Relaxed surfaces of CNZr2 (P4/mmm)

Miller indices refer to the conventional cell with roughly a = 3.3 Å, c = 4.6 Å. A slab's termination, or an adsorbate's site, needn't be the most stable one. Unless it was free, the lattice is the bulk crystal's, which may come from another functional.

A (001) slab (3 C, 3 N and 6 Zr atoms), relaxed in r2SCAN with the first 4 atoms held:
12
Lattice="3.2889 0 0 0 3.2889 0 0 0 26.6053" pbc="T T F"
Zr 0 0 12.142
N 1.644 1.644 12.142
C 0 0 14.463
Zr 1.644 1.644 14.463
N 1.644 1.644 7.504
Zr 0 0 7.619
C 0 0 9.782
Zr 1.644 1.644 9.857
Zr 0 0 16.774
N 1.644 1.644 16.826
Zr 1.644 1.644 19.016
C 0 0 19.082

A (110) slab (7 C, 7 N and 14 Zr atoms), relaxed in r2SCAN:
28
Lattice="4.6421 0 0 0 4.6512 0 0 0 28.9536" pbc="T T F"
C 0 0 7.464
Zr 2.321 0 7.632
Zr 0 2.326 7.585
N 2.321 2.326 7.566
N 2.321 0 9.795
C 0 2.326 9.775
Zr 0 0 9.857
Zr 2.321 2.326 9.866
Zr 2.321 0 12.132
C 0 0 12.158
Zr 0 2.326 12.158
N 2.321 2.326 12.184
Zr 0 0 14.477
N 2.321 0 14.477
C 0 2.326 14.477
Zr 2.321 2.326 14.477
C 0 0 16.796
Zr 2.321 0 16.822
Zr 0 2.326 16.796
N 2.321 2.326 16.77
Zr 0 0 19.097
Zr 2.321 2.326 19.088
N 2.321 0 19.158
C 0 2.326 19.179
Zr 2.321 0 21.321
Zr 0 2.326 21.369
N 2.321 2.326 21.388
C 0 0 21.489
